Relaxed structures: Cmc21 Ca3Ti2O7(100) on Fm-3m Li2Te(111)

3 cells of Ca3Ti2O7(100) on 5 of Li2Te(111), with [011] along [1-21]; the film is strained by +3.7% and −0.3% in the plane and −1.3% along its normal. The learned potential PET-MAD placed the film on the substrate, for up to three pairs of terminations. DFT then relaxed up to 6 Å on each side of the interface, with the rest of the substrate held and the rest of the film rigid, and the same atoms of each slab alone.

The interface (36 Ca, 50 Li, 84 O, 25 Te and 24 Ti atoms), relaxed in r2SCAN+rVV10:
219
Lattice="0 7.9413 0 -11.4622 -3.9706 0 0 0 50.4" pbc="T T F"
Li -9.163 -2.644 7.417
Li -11.455 1.327 7.417
Li -6.871 1.327 7.417
Li -2.286 1.327 7.417
Li -4.578 5.297 7.417
Te -11.457 -1.322 8.085
Te -6.872 -1.322 8.085
Te -9.165 2.649 8.085
Te -4.58 2.649 8.085
Te -2.288 6.619 8.085
Li -11.455 -3.966 9.05
Li -9.162 0.005 9.05
Li -4.577 0.005 9.05
Li -6.87 3.975 9.05
Li -2.285 3.975 9.05
Li -6.878 -1.324 10.896
Li -9.171 2.646 10.896
Li -4.586 2.646 10.896
Li -0.001 2.646 10.896
Li -2.293 6.617 10.896
Te -9.17 0 11.834
Te -4.585 0 11.834
Te 0 0 11.834
Te -6.877 3.971 11.834
Te -2.292 3.971 11.834
Li -9.17 -2.647 12.77
Li -6.877 1.324 12.77
Li -2.292 1.324 12.77
Li -4.585 5.294 12.77
Li 0 5.294 12.77
Li -9.17 0 14.641
Li -4.585 0 14.641
Li 0 0 14.641
Li -6.877 3.971 14.641
Li -2.292 3.971 14.641
Te -9.17 -2.647 15.577
Te -6.877 1.324 15.577
Te -2.292 1.324 15.577
Te -4.585 5.294 15.577
Te 0 5.294 15.577
Li -6.877 -1.323 16.513
Li -9.17 2.647 16.513
Li -4.585 2.647 16.513
Li 0 2.647 16.513
Li -2.292 6.618 16.513
Li -9.17 -2.647 18.385
Li -6.877 1.324 18.385
Li -2.292 1.324 18.385
Li -4.585 5.294 18.385
Li 0 5.294 18.385
Te -6.871 -1.319 19.235
Te -11.454 -1.311 19.329
Te -9.198 2.649 19.268
Te -4.568 2.653 19.329
Te -2.296 6.601 19.351
Li -6.902 3.956 20.148
Li -9.142 0.015 20.22
Li -4.573 -0.001 20.233
Li -0.038 0.017 20.246
Li -2.266 3.967 20.361
Li -6.914 -1.305 21.913
Li -9.226 2.685 22.02
Li -11.443 -1.226 22.123
Li -4.554 2.771 22.125
Li -2.324 6.549 22.267
Te -7.044 3.981 22.874
Te -4.628 -0.038 23.022
Te -8.973 0.085 23.02
Te -0.056 0.064 23.043
Te -2.207 3.974 23.244
Li -9.554 -2.356 24.111
Li -2.401 1.381 24.089
Li -10.952 1.552 24.103
Li -6.427 1.642 24.142
Li -5.933 5.819 24.292
O -9.837 -1.988 25.906
O -10.615 1.526 25.927
O -2.682 1.505 25.932
O -6.057 2.131 25.898
O -6.593 5.654 25.944
O -2.274 6.199 26.043
Ca -4.11 3.431 26.075
Ca -0.298 3.409 26.073
Ca -7.876 3.642 26.102
Ca -8.113 -0.501 26.195
Ca -4.067 -0.36 26.166
Ca -0.453 7.492 26.189
O -8.168 1.461 27.44
O -0.491 1.443 27.546
O -9.741 3.716 27.523
O -2.078 3.749 27.498
O -4.34 5.356 27.509
O -5.917 -0.187 27.568
Ti -10.098 1.629 27.741
Ti -6.219 1.65 27.747
Ti -10.008 -2.385 27.79
Ti -2.408 1.649 27.836
Ti -6.207 5.62 27.811
Ti -2.37 5.599 27.753
O -10.339 -0.228 28.023
O -4.332 2.109 28.048
O -8.163 -1.897 28.112
O -6.566 3.784 28.059
O -2.725 -0.164 28.163
O -0.52 6.055 28.168
O -10.29 -2.597 29.697
O -5.878 -1.995 29.696
Ca -4.476 -0.156 29.724
Ca -0.674 -0.152 29.729
Ca -8.319 -0.143 29.704
O -6.501 1.446 29.682
O -9.707 1.92 29.684
O -2.062 2.012 29.705
Ca -8.281 3.749 29.705
Ca -4.467 3.825 29.696
Ca -0.632 3.86 29.688
O -2.676 5.37 29.714
O -8.164 -1.924 31.285
O -10.335 -0.206 31.306
O -2.694 -0.206 31.306
O -4.344 2.047 31.285
O -6.514 3.764 31.306
O -0.523 6.018 31.285
Ti -10.02 -2.334 31.619
Ti -10.051 1.643 31.596
Ti -6.199 1.637 31.619
Ti -2.41 1.643 31.596
Ti -6.23 5.614 31.596
Ti -2.379 5.607 31.619
O -5.953 -0.218 31.845
O -9.774 3.753 31.845
O -2.132 3.753 31.845
O -8.158 1.451 31.874
O -0.516 1.451 31.874
O -4.337 5.422 31.874
Ca -8.049 -0.472 33.267
Ca -4.114 -0.394 33.286
Ca -4.228 3.499 33.267
Ca -7.935 3.576 33.286
Ca -0.293 3.576 33.286
Ca -0.408 7.47 33.267
O -9.88 -1.875 33.487
O -10.43 1.553 33.478
O -2.789 1.553 33.478
O -6.06 2.096 33.487
O -6.61 5.524 33.478
O -2.239 6.067 33.487
O -4.699 -0.433 35.483
O -7.971 0.111 35.474
O -0.329 0.111 35.474
O -8.52 3.537 35.483
O -0.878 3.537 35.483
O -4.15 4.082 35.474
Ca -9.959 -2.457 35.694
Ca -6.138 1.514 35.694
Ca -9.844 1.594 35.675
Ca -2.202 1.594 35.675
Ca -2.318 5.484 35.694
Ca -6.023 5.564 35.675
O -7.862 -2.204 37.114
O -10.067 -0.535 37.088
O -2.426 -0.535 37.088
O -4.041 1.767 37.114
O -6.247 3.436 37.088
O -0.221 5.737 37.114
Ti -8.112 -0.348 37.342
Ti -4.292 3.622 37.342
Ti -0.471 7.593 37.342
Ti -4.32 -0.34 37.366
Ti -8.141 3.631 37.366
Ti -0.499 3.631 37.366
O -6.253 0.061 37.675
O -8.424 1.779 37.657
O -0.783 1.779 37.657
O -10.074 4.032 37.675
O -2.432 4.032 37.675
O -4.604 5.75 37.657
Ca -10.202 -2.137 39.241
Ca -6.367 -2.149 39.245
Ca -10.188 1.822 39.245
Ca -6.381 1.833 39.241
Ca -2.546 1.822 39.245
Ca -2.56 5.804 39.241
O -8.398 -0.582 39.26
O -3.978 -0.014 39.259
O -4.577 3.388 39.26
O -7.799 3.956 39.259
O -0.157 3.956 39.259
O -0.756 7.359 39.26
O -6.258 0.106 40.854
O -8.46 1.785 40.881
O -0.818 1.785 40.881
O -10.079 4.077 40.854
O -2.438 4.077 40.854
O -4.639 5.756 40.881
Ti -8.102 -0.36 41.202
Ti -4.303 -0.346 41.184
Ti -8.123 3.625 41.184
Ti -4.282 3.611 41.202
Ti -0.482 3.625 41.184
Ti -0.461 7.581 41.202
O -7.827 -2.207 41.441
O -4.006 1.764 41.441
O -0.185 5.735 41.441
O -10.063 -0.563 41.458
O -2.421 -0.563 41.458
O -6.242 3.408 41.458
Ca -9.957 -2.53 42.761
Ca -6.136 1.441 42.761
Ca -9.775 1.595 42.8
Ca -2.133 1.595 42.8
Ca -2.315 5.412 42.761
Ca -5.954 5.566 42.8
O -4.721 -0.413 43.011
O -7.986 0.149 43.013
O -0.345 0.149 43.013
O -8.542 3.558 43.011
O -0.9 3.558 43.011
O -4.166 4.119 43.013

The strained slab of Cmc21 Ca3Ti2O7(100) alone (36 Ca, 84 O and 24 Ti atoms), relaxed in r2SCAN+rVV10:
144
Lattice="0 7.9413 0 -11.4622 -3.9706 0 0 0 30.24" pbc="T T F"
O -9.897 -1.825 6.585
O -10.46 1.574 6.587
O -2.817 1.576 6.587
O -6.076 2.148 6.586
O -6.638 5.546 6.587
O -2.256 6.119 6.586
Ca -8.05 -0.544 6.834
Ca -4.042 -0.382 6.792
Ca -4.229 3.427 6.834
Ca -7.862 3.588 6.792
Ca -0.22 3.585 6.792
Ca -0.408 7.398 6.833
O -8.152 1.406 8.144
O -0.511 1.406 8.144
O -4.331 5.377 8.144
O -5.896 -0.216 8.158
O -9.717 3.753 8.157
O -2.075 3.754 8.157
Ti -10.018 -2.345 8.398
Ti -10.042 1.644 8.418
Ti -6.198 1.626 8.398
Ti -2.4 1.645 8.419
Ti -6.22 5.616 8.419
Ti -2.377 5.597 8.397
O -8.169 -1.859 8.748
O -10.387 -0.19 8.726
O -2.746 -0.189 8.727
O -4.349 2.112 8.748
O -6.566 3.781 8.727
O -0.528 6.083 8.748
O -10.309 -2.564 10.335
O -5.887 -1.993 10.339
O -6.489 1.408 10.335
O -9.708 1.977 10.339
O -2.066 1.978 10.339
O -2.667 5.378 10.335
Ca -4.47 -0.152 10.356
Ca -8.313 -0.135 10.358
Ca -0.671 -0.135 10.358
Ca -8.29 3.816 10.357
Ca -4.491 3.836 10.358
Ca -0.649 3.819 10.356
O -8.167 -1.915 11.925
O -10.337 -0.198 11.945
O -2.696 -0.198 11.945
O -4.346 2.055 11.925
O -6.517 3.772 11.945
O -0.525 6.026 11.925
Ti -10.053 1.651 12.236
Ti -2.412 1.651 12.236
Ti -6.233 5.622 12.236
Ti -10.023 -2.326 12.258
Ti -6.202 1.645 12.258
Ti -2.381 5.615 12.258
O -5.955 -0.21 12.485
O -8.16 1.459 12.514
O -0.518 1.459 12.514
O -9.776 3.761 12.485
O -2.134 3.761 12.485
O -4.339 5.43 12.514
Ca -8.051 -0.463 13.907
Ca -4.116 -0.386 13.926
Ca -4.231 3.507 13.907
Ca -7.937 3.585 13.926
Ca -0.295 3.585 13.926
Ca -0.41 7.478 13.907
O -9.883 -1.866 14.127
O -10.433 1.561 14.117
O -2.791 1.561 14.117
O -6.062 2.104 14.127
O -6.612 5.532 14.117
O -2.241 6.075 14.127
O -4.701 -0.425 16.123
O -7.973 0.12 16.114
O -0.332 0.12 16.114
O -8.522 3.546 16.123
O -0.88 3.546 16.123
O -4.152 4.09 16.114
Ca -9.961 -2.449 16.334
Ca -6.141 1.522 16.334
Ca -9.846 1.602 16.315
Ca -2.204 1.602 16.315
Ca -2.32 5.492 16.334
Ca -6.025 5.573 16.315
O -10.07 -0.526 17.728
O -2.428 -0.526 17.728
O -6.249 3.444 17.728
O -7.864 -2.196 17.754
O -4.043 1.775 17.754
O -0.223 5.746 17.754
Ti -8.115 -0.34 17.982
Ti -4.322 -0.332 18.006
Ti -8.143 3.639 18.006
Ti -4.294 3.631 17.982
Ti -0.502 3.639 18.006
Ti -0.473 7.601 17.982
O -6.255 0.069 18.315
O -8.427 1.787 18.297
O -0.785 1.787 18.297
O -10.076 4.04 18.315
O -2.435 4.04 18.315
O -4.606 5.758 18.297
Ca -10.204 -2.129 19.881
Ca -6.369 -2.141 19.885
O -8.4 -0.574 19.9
O -3.98 -0.006 19.899
Ca -10.19 1.83 19.885
Ca -6.383 1.842 19.881
Ca -2.549 1.83 19.885
O -4.579 3.396 19.9
O -7.801 3.965 19.899
O -0.16 3.965 19.899
Ca -2.563 5.812 19.881
O -0.759 7.367 19.9
O -6.261 0.114 21.494
O -8.462 1.793 21.521
O -0.821 1.793 21.521
O -10.081 4.085 21.494
O -2.44 4.085 21.494
O -4.641 5.764 21.521
Ti -8.104 -0.352 21.842
Ti -4.305 -0.338 21.824
Ti -8.126 3.633 21.824
Ti -4.284 3.619 21.842
Ti -0.484 3.633 21.824
Ti -0.463 7.59 21.842
O -7.829 -2.198 22.08
O -10.065 -0.554 22.098
O -2.424 -0.554 22.098
O -4.008 1.772 22.08
O -6.245 3.416 22.098
O -0.188 5.743 22.08
Ca -9.959 -2.521 23.401
Ca -6.138 1.449 23.401
Ca -9.777 1.603 23.44
Ca -2.136 1.603 23.44
Ca -2.317 5.42 23.401
Ca -5.956 5.574 23.44
O -4.724 -0.405 23.651
O -7.989 0.157 23.653
O -0.347 0.157 23.653
O -8.544 3.566 23.651
O -0.903 3.566 23.651
O -4.168 4.128 23.653
